Relaxed structures from a DFT study of a vacancy of O next to interstitial H in Ga2O3 (C2/m); at a 3-fold site of O

They can include metastable forms, forms that only their symmetry keeps from distorting, and reference structures, such as a clean host or a free molecule. Many lattices were held, and may come from another functional. Learned potentials proposed many of the starting structures, and made any amorphous part.

A supercell with the defect (32 Ga, 1 H and 47 O atoms, charge +1), relaxed in r2SCAN:
80
Lattice="-7.5171 -1.5199 5.6388 -6.1283 7.5996 -0.0022 -4.7395 -7.5996 -5.6432" pbc="T T T"
O -8.843 -3.006 -5.242
Ga -6.923 -6.078 -4.625
Ga -6.931 -3.012 -4.564
O -5.029 -6.076 -4.289
O -11.174 -1.504 -4.275
Ga -4.024 -4.561 -3.986
Ga -10.158 0.008 -3.978
Ga -10.2 -3.026 -3.944
O -7.324 -7.59 -3.471
O -7.316 -4.564 -3.468
O -7.304 -1.502 -3.427
O -9.674 -6.075 -2.227
O -9.684 -3.037 -2.194
O -3.574 -1.518 -2.185
O -9.684 -0.005 -2.208
O -9.677 3.024 -2.214
Ga -6.84 -4.562 -1.682
Ga -12.961 -3.046 -1.652
Ga -6.827 -1.519 -1.659
Ga -12.969 0.002 -1.689
Ga -6.846 1.523 -1.674
O -11.958 -4.566 -1.382
O -5.833 -3.044 -1.384
O -11.97 -1.518 -1.396
O -5.802 0.016 -1.415
O -11.968 1.519 -1.401
O -5.806 3.031 -1.416
Ga -3.924 -3.083 -1.052
Ga -10.062 1.508 -1.054
Ga -10.045 -7.586 -1.049
Ga -10.047 -4.561 -1.047
Ga -10.06 -1.518 -1.043
Ga -3.974 -0.128 -0.916
O -8.16 -4.559 -0.358
O -8.154 -1.514 -0.35
O -14.288 0.002 -0.362
O -2.079 0.033 -0.405
O -8.158 1.518 -0.355
O -8.163 4.557 -0.354
O -14.293 -3.051 -0.342
O -10.217 -6.078 0.337
O -16.346 -1.515 0.348
O -10.223 -0.001 0.342
O -4.118 1.522 0.25
O -10.225 -3.035 0.355
O -4.101 -1.559 0.392
O -10.226 3.03 0.352
Ga -8.341 -3.042 1.043
Ga -14.457 -1.507 1.044
Ga -8.328 -0.006 1.03
Ga -14.454 1.522 1.033
Ga -8.34 3.026 1.045
Ga -8.331 6.053 1.073
O -6.409 -0.003 1.349
O -6.417 3.039 1.349
O -12.546 -4.562 1.373
O -6.433 -3.053 1.392
O -12.546 -1.513 1.38
O -12.545 1.508 1.381
Ga -11.552 -3.036 1.669
Ga -5.452 -1.535 1.695
Ga -11.539 -0.003 1.663
Ga -5.424 1.52 1.65
Ga -11.555 3.03 1.672
O -8.709 -4.564 2.2
O -8.714 -1.512 2.203
O -14.832 0.007 2.197
O -8.716 1.502 2.2
O -8.695 4.539 2.213
H -11.06 -0.004 3.218
O -11.059 6.086 3.442
O -11.089 3.036 3.458
Ga -8.211 -1.525 3.968
Ga -8.209 1.519 3.965
Ga -14.353 3.041 3.965
O -7.215 -0.003 4.252
O -13.35 4.557 4.268
Ga -11.439 4.594 4.604
Ga -11.494 1.65 4.73
O -9.593 1.487 5.234

A supercell with the defect (32 Ga, 1 H and 47 O atoms, charge +1), relaxed in HSE06:
80
Lattice="-7.5171 -1.5199 5.6388 -6.1283 7.5996 -0.0022 -4.7395 -7.5996 -5.6432" pbc="T T T"
O -8.841 -3.007 -5.23
Ga -6.92 -6.078 -4.624
Ga -6.926 -3.009 -4.558
O -5.025 -6.077 -4.293
O -11.17 -1.507 -4.28
Ga -4.034 -4.561 -3.991
Ga -10.166 0.006 -3.984
Ga -10.207 -3.028 -3.945
O -7.3 -7.591 -3.469
O -7.291 -4.563 -3.466
O -7.28 -1.501 -3.423
O -9.7 -6.074 -2.229
O -9.712 -3.038 -2.194
O -3.597 -1.521 -2.183
O -9.707 -0.006 -2.215
O -9.702 3.022 -2.219
Ga -6.835 -4.563 -1.678
Ga -6.819 -1.518 -1.656
Ga -12.966 0.001 -1.686
Ga -6.834 1.523 -1.671
Ga -12.957 -3.047 -1.648
O -11.968 -4.568 -1.375
O -5.838 -3.046 -1.379
O -11.977 -1.519 -1.392
O -5.801 0.016 -1.409
O -11.974 1.518 -1.398
O -5.806 3.033 -1.411
Ga -3.926 -3.089 -1.057
Ga -10.063 1.506 -1.062
Ga -10.051 -7.583 -1.05
Ga -10.054 -4.562 -1.047
Ga -10.062 -1.518 -1.047
Ga -3.976 -0.137 -0.905
O -8.165 -4.559 -0.368
O -8.154 -1.513 -0.361
O -14.292 0.002 -0.371
O -2.084 0.036 -0.415
O -8.158 1.518 -0.369
O -8.166 4.557 -0.364
O -14.298 -3.051 -0.35
O -10.217 -6.078 0.347
O -10.219 -0.002 0.341
O -4.119 1.523 0.26
O -10.222 -3.035 0.365
O -4.098 -1.557 0.405
O -16.345 -1.516 0.358
O -10.223 3.03 0.359
Ga -8.337 -3.044 1.043
Ga -14.456 -1.506 1.046
Ga -8.326 -0.007 1.029
Ga -14.453 1.523 1.036
Ga -8.337 3.025 1.044
Ga -8.328 6.05 1.08
O -6.404 -0.004 1.345
O -6.413 3.04 1.345
O -12.541 -4.558 1.372
O -6.426 -3.053 1.388
O -12.541 -1.514 1.374
O -12.54 1.512 1.373
Ga -11.548 -0.001 1.644
Ga -5.434 1.52 1.649
Ga -11.554 -3.034 1.67
Ga -5.46 -1.535 1.693
Ga -11.558 3.031 1.671
O -8.683 -4.563 2.203
O -8.689 -1.513 2.201
O -14.805 0.008 2.2
O -8.691 1.502 2.197
O -8.672 4.537 2.216
H -11.058 0 3.199
O -11.085 6.09 3.441
O -11.112 3.039 3.459
Ga -8.211 -1.523 3.968
Ga -8.21 1.517 3.965
Ga -14.346 3.042 3.969
O -7.224 -0.003 4.257
O -13.357 4.56 4.273
Ga -11.443 4.599 4.601
Ga -11.497 1.66 4.74
O -9.598 1.485 5.225

A supercell with the defect (32 Ga, 1 H and 47 O atoms, charge +1), relaxed in PBEsol:
80
Lattice="-7.5171 -1.5199 5.6388 -6.1283 7.5996 -0.0022 -4.7395 -7.5996 -5.6432" pbc="T T T"
O -8.844 -3.006 -5.242
Ga -6.921 -6.078 -4.622
Ga -6.929 -3.013 -4.561
O -5.026 -6.077 -4.287
O -11.171 -1.505 -4.276
Ga -4.026 -4.561 -3.985
Ga -10.158 0.007 -3.977
Ga -10.201 -3.028 -3.942
O -7.33 -7.591 -3.471
O -7.321 -4.565 -3.468
O -7.31 -1.502 -3.428
O -9.669 -6.075 -2.227
O -9.679 -3.037 -2.194
O -3.567 -1.517 -2.184
O -9.677 -0.005 -2.208
O -9.671 3.024 -2.215
Ga -6.841 -4.563 -1.683
Ga -12.961 -3.046 -1.654
Ga -6.826 -1.519 -1.661
Ga -12.97 0.001 -1.689
Ga -6.844 1.523 -1.675
O -11.962 -4.567 -1.383
O -5.835 -3.046 -1.386
O -11.972 -1.518 -1.398
O -5.803 0.016 -1.419
O -11.971 1.518 -1.403
O -5.808 3.032 -1.419
Ga -10.047 -7.586 -1.05
Ga -3.925 -3.083 -1.056
Ga -10.063 1.508 -1.058
Ga -10.05 -4.561 -1.048
Ga -10.061 -1.518 -1.046
Ga -3.976 -0.128 -0.915
O -8.161 -4.559 -0.357
O -8.153 -1.515 -0.35
O -14.288 0.002 -0.361
O -2.078 0.034 -0.405
O -8.157 1.519 -0.355
O -8.163 4.558 -0.353
O -14.293 -3.051 -0.342
O -10.218 -6.077 0.337
O -16.347 -1.515 0.348
O -10.222 -0.001 0.34
O -4.12 1.522 0.252
O -10.225 -3.035 0.354
O -4.102 -1.559 0.392
O -10.227 3.03 0.35
Ga -8.339 -3.042 1.045
Ga -14.455 -1.507 1.046
Ga -8.328 -0.006 1.033
Ga -14.453 1.522 1.037
Ga -8.339 3.026 1.047
Ga -8.329 6.053 1.076
O -6.407 -0.004 1.348
O -6.415 3.039 1.349
O -12.543 -4.56 1.373
O -6.43 -3.053 1.392
O -12.542 -1.511 1.379
O -12.542 1.508 1.38
Ga -11.552 -3.034 1.671
Ga -5.453 -1.535 1.697
Ga -11.538 -0.001 1.664
Ga -5.428 1.52 1.654
Ga -11.555 3.03 1.674
O -8.714 -4.563 2.2
O -8.721 -1.512 2.202
O -14.837 0.007 2.197
O -8.724 1.502 2.2
O -8.702 4.539 2.213
H -11.048 -0.001 3.226
O -11.052 6.087 3.442
O -11.082 3.036 3.458
Ga -8.212 -1.524 3.965
Ga -8.21 1.518 3.963
Ga -14.353 3.041 3.964
O -7.218 -0.003 4.251
O -13.353 4.558 4.267
Ga -11.44 4.594 4.601
Ga -11.496 1.65 4.728
O -9.593 1.487 5.235

A supercell with the defect (32 Ga, 1 H and 47 O atoms, charge +1), relaxed in RPBE:
80
Lattice="-7.5171 -1.5199 5.6388 -6.1283 7.5996 -0.0022 -4.7395 -7.5996 -5.6432" pbc="T T T"
O -8.854 -3.008 -5.261
Ga -6.927 -6.079 -4.615
Ga -6.941 -3.018 -4.559
O -5.03 -6.078 -4.277
O -11.177 -1.503 -4.266
Ga -4.015 -4.562 -3.981
Ga -10.147 0.007 -3.97
Ga -10.194 -3.027 -3.942
O -7.376 -7.59 -3.467
O -7.369 -4.567 -3.465
O -7.357 -1.504 -3.424
O -9.614 -6.076 -2.234
O -9.624 -3.036 -2.203
O -3.519 -1.512 -2.197
O -9.629 -0.003 -2.206
O -9.623 3.026 -2.218
Ga -6.847 -4.562 -1.688
Ga -12.965 -3.046 -1.66
Ga -6.836 -1.519 -1.664
Ga -12.974 0.001 -1.693
Ga -6.859 1.523 -1.677
O -11.949 -4.565 -1.404
O -5.829 -3.043 -1.402
O -11.963 -1.519 -1.413
O -5.803 0.017 -1.436
O -11.963 1.52 -1.417
O -5.805 3.029 -1.436
Ga -10.033 -7.588 -1.058
Ga -10.036 -4.561 -1.059
Ga -3.917 -3.076 -1.065
Ga -10.059 1.511 -1.057
Ga -10.053 -1.519 -1.049
Ga -3.967 -0.114 -0.943
O -2.068 0.036 -0.397
O -8.145 -4.559 -0.342
O -14.278 -3.051 -0.33
O -8.145 -1.514 -0.334
O -14.274 0.001 -0.347
O -8.151 1.52 -0.337
O -8.153 4.56 -0.341
O -4.127 1.521 0.237
O -10.225 -6.077 0.323
O -10.236 -3.037 0.339
O -16.354 -1.516 0.335
O -10.237 -0.001 0.344
O -10.239 3.032 0.338
O -4.113 -1.556 0.372
Ga -8.338 -0.004 1.045
Ga -14.457 1.521 1.045
Ga -8.351 -3.04 1.056
Ga -14.46 -1.507 1.054
Ga -8.351 3.026 1.059
Ga -8.339 6.057 1.076
O -12.551 -4.565 1.38
O -6.44 -3.049 1.408
O -12.544 -1.505 1.401
O -6.415 -0.001 1.363
O -12.544 1.501 1.404
O -6.424 3.038 1.362
Ga -11.55 -3.037 1.668
Ga -5.444 -1.532 1.697
Ga -11.52 -0.002 1.704
Ga -5.415 1.521 1.655
Ga -11.552 3.032 1.673
O -8.763 -4.562 2.206
O -8.783 -1.507 2.215
O -14.891 0.007 2.202
O -8.786 1.499 2.213
O -8.752 4.541 2.217
H -11.042 -0.003 3.264
O -11.032 3.03 3.447
O -10.999 6.084 3.434
Ga -8.211 -1.525 3.964
Ga -8.209 1.518 3.962
Ga -14.36 3.041 3.962
O -7.204 -0.004 4.232
O -13.342 4.555 4.252
Ga -11.428 4.589 4.592
Ga -11.486 1.636 4.702
O -9.582 1.484 5.243
